Relaxed structures from a DFT study of a free-standing (001) film of 6 cation layers cut from monoclinic (P21/c) Hf0.5Zr0.5O2; Hf and Zr in alternate planes, 2×1 cell, bare

They can include metastable forms, forms that only their symmetry keeps from distorting, and reference structures, such as a clean host or a free molecule. Many lattices were held, and may come from another functional. Learned potentials proposed many of the starting structures, and made any amorphous part.

A film (12 Hf, 48 O and 12 Zr atoms), relaxed in r2SCAN+rVV10:
72
Lattice="10.2174 0 0 0 5.2076 0 0 0 29.2" pbc="T T F"
O 4.1 1.479 6.982
O 9.209 1.479 6.982
O 1.333 4.178 7.307
O 6.442 4.178 7.307
Hf 2.871 0.232 7.917
Hf 7.979 0.232 7.917
Zr 0.14 2.775 8.101
Zr 5.248 2.775 8.101
O 1.622 1.534 8.664
O 6.731 1.534 8.664
O 3.662 3.883 9.029
O 8.771 3.883 9.029
O 3.992 1.215 9.561
O 9.101 1.216 9.561
O 0.897 3.554 10.047
O 6.006 3.554 10.047
Hf 2.542 2.386 10.47
Hf 7.65 2.386 10.47
Zr 4.813 4.981 10.834
Zr 9.921 4.981 10.834
O 1.32 0.981 11.26
O 6.429 0.981 11.26
O 3.216 3.901 11.776
O 8.325 3.901 11.776
O 3.656 1.357 12.136
O 8.765 1.357 12.136
O 0.464 4.281 12.728
O 5.573 4.281 12.728
Hf 2.134 0.237 13.089
Hf 7.243 0.237 13.089
Zr 4.365 2.83 13.486
Zr 9.474 2.83 13.486
O 0.918 1.661 13.866
O 6.027 1.661 13.866
O 2.789 3.939 14.439
O 7.898 3.939 14.439
O 3.246 1.275 14.755
O 8.355 1.275 14.755
O 0.034 3.534 15.366
O 5.142 3.534 15.366
Hf 1.704 2.387 15.717
Hf 6.813 2.387 15.717
Zr 3.936 4.988 16.117
Zr 9.044 4.988 16.117
O 0.498 0.953 16.493
O 5.606 0.953 16.493
O 2.375 3.873 17.062
O 7.484 3.873 17.062
O 2.82 1.331 17.414
O 7.929 1.331 17.414
O 4.732 4.276 17.978
O 9.841 4.276 17.978
Hf 1.264 0.238 18.366
Hf 6.372 0.238 18.366
Zr 3.516 2.837 18.738
Zr 8.625 2.837 18.738
O 0.072 1.668 19.149
O 5.181 1.668 19.149
O 2.025 3.986 19.643
O 7.134 3.986 19.643
O 2.383 1.306 20.161
O 7.492 1.306 20.161
O 4.422 3.663 20.572
O 9.531 3.663 20.572
Hf 0.817 2.428 21.055
Hf 5.926 2.428 21.055
Zr 3.186 4.971 21.338
Zr 8.295 4.971 21.338
O 4.767 1.034 21.89
O 9.876 1.034 21.89
O 1.959 3.667 22.218
O 7.068 3.667 22.218

A film (12 Hf, 48 O and 12 Zr atoms), relaxed in r2SCAN+rVV10:
72
Lattice="10.2174 0 0 0 5.2076 0 0 0 29.3" pbc="T T F"
O 9.222 1.469 7.014
O 6.883 4.334 7.058
O 4.019 4.409 7.103
O 1.087 4.085 7.238
Zr 5.484 3.393 8.005
Hf 8.039 0.354 8.062
Zr 0.112 2.679 8.145
Hf 2.559 4.853 8.345
O 6.695 1.748 8.618
O 1.649 1.483 8.678
O 8.951 3.978 9.162
O 3.884 3.591 9.476
O 3.844 0.94 9.618
O 9.1 1.346 9.688
O 6.342 4.071 9.796
O 1.264 3.829 9.895
Hf 2.617 2.303 10.526
Hf 7.586 2.498 10.479
Zr 4.81 4.972 10.94
Zr 9.96 4.995 10.873
O 6.363 1.167 11.35
O 1.261 1.061 11.388
O 8.373 3.908 11.818
O 3.248 3.855 11.955
O 3.678 1.296 12.208
O 8.779 1.323 12.213
O 5.716 4.142 12.675
O 0.542 4.171 12.674
Hf 7.266 0.246 13.135
Hf 2.137 0.201 13.159
Zr 9.497 2.804 13.527
Zr 4.384 2.817 13.559
O 0.892 1.581 13.985
O 5.996 1.572 13.984
O 2.813 3.932 14.536
O 7.939 3.939 14.477
O 3.254 1.28 14.824
O 8.359 1.282 14.825
O 0.09 3.577 15.374
O 5.204 3.591 15.37
Hf 1.712 2.377 15.79
Hf 6.824 2.377 15.783
Zr 3.953 4.986 16.187
Zr 9.068 4.981 16.168
O 0.482 0.985 16.602
O 5.588 0.998 16.604
O 2.401 3.866 17.134
O 7.512 3.871 17.109
O 2.827 1.316 17.489
O 7.936 1.32 17.485
O 4.776 4.232 18.016
O 9.88 4.233 18.015
Hf 1.274 0.228 18.444
Hf 6.386 0.233 18.44
Zr 3.536 2.826 18.805
Zr 8.648 2.826 18.799
O 0.066 1.63 19.249
O 5.173 1.628 19.25
O 2.05 3.974 19.71
O 7.161 3.973 19.699
O 2.391 1.296 20.239
O 7.499 1.295 20.234
O 4.453 3.669 20.629
O 9.562 3.669 20.627
Hf 0.829 2.417 21.135
Hf 5.937 2.415 21.133
Zr 3.208 4.966 21.407
Zr 8.317 4.966 21.402
O 4.774 1.036 21.981
O 9.881 1.036 21.979
O 1.979 3.664 22.286
O 7.087 3.665 22.28

A film (12 Hf, 48 O and 12 Zr atoms), relaxed in r2SCAN+rVV10:
72
Lattice="10.2174 0 0 0 5.2076 0 0 0 29.3" pbc="T T F"
O 4.086 1.47 7.014
O 9.195 1.469 7.019
O 1.334 4.162 7.317
O 6.443 4.162 7.32
Hf 2.856 0.224 7.947
Hf 7.964 0.224 7.952
Zr 0.136 2.773 8.124
Zr 5.244 2.771 8.123
O 1.597 1.512 8.708
O 6.706 1.512 8.71
O 3.664 3.879 9.05
O 8.773 3.879 9.054
O 3.974 1.214 9.593
O 9.08 1.214 9.603
O 0.914 3.58 10.043
O 6.021 3.577 10.047
Hf 2.527 2.381 10.503
Hf 7.634 2.381 10.509
Zr 4.81 4.976 10.854
Zr 9.916 4.971 10.857
O 1.281 1.014 11.324
O 6.396 1.01 11.324
O 3.219 3.899 11.798
O 8.328 3.895 11.802
O 3.637 1.347 12.164
O 8.744 1.343 12.186
O 0.495 4.216 12.71
O 5.598 4.231 12.716
Hf 2.123 0.224 13.12
Hf 7.228 0.227 13.135
Zr 4.366 2.822 13.512
Zr 9.473 2.823 13.518
O 0.861 1.579 13.969
O 5.978 1.596 13.959
O 2.794 3.92 14.467
O 7.905 3.917 14.465
O 3.23 1.269 14.758
O 8.325 1.262 14.813
O 0.082 3.619 15.336
O 5.183 3.599 15.343
Hf 1.694 2.385 15.748
Hf 6.8 2.393 15.771
Zr 3.947 5.01 16.144
Zr 9.035 4.966 16.168
O 5.539 1.054 16.647
O 0.353 1.103 16.66
O 2.366 3.92 17.086
O 7.498 3.882 17.085
O 2.801 1.357 17.334
O 7.892 1.304 17.465
O 4.808 4.174 17.946
O 9.937 4.064 17.975
Hf 1.282 0.232 18.356
Hf 6.341 0.218 18.43
Zr 8.704 2.709 18.804
Zr 3.453 2.906 18.79
O 4.852 1.379 19.401
O 9.966 1.117 19.494
O 7.163 3.854 19.615
O 2.202 4.25 19.696
O 2.177 1.583 19.816
O 7.345 1.217 20.116
O 9.611 3.432 20.714
O 4.401 3.671 20.673
Zr 3.52 0.343 21.029
Hf 5.97 2.5 21.097
Hf 0.58 1.812 21.238
Zr 8.241 4.833 21.295
O 5.058 1.08 22.057
O 2.064 0.871 22.222
O 9.429 0.864 22.235
O 7.063 3.656 22.286
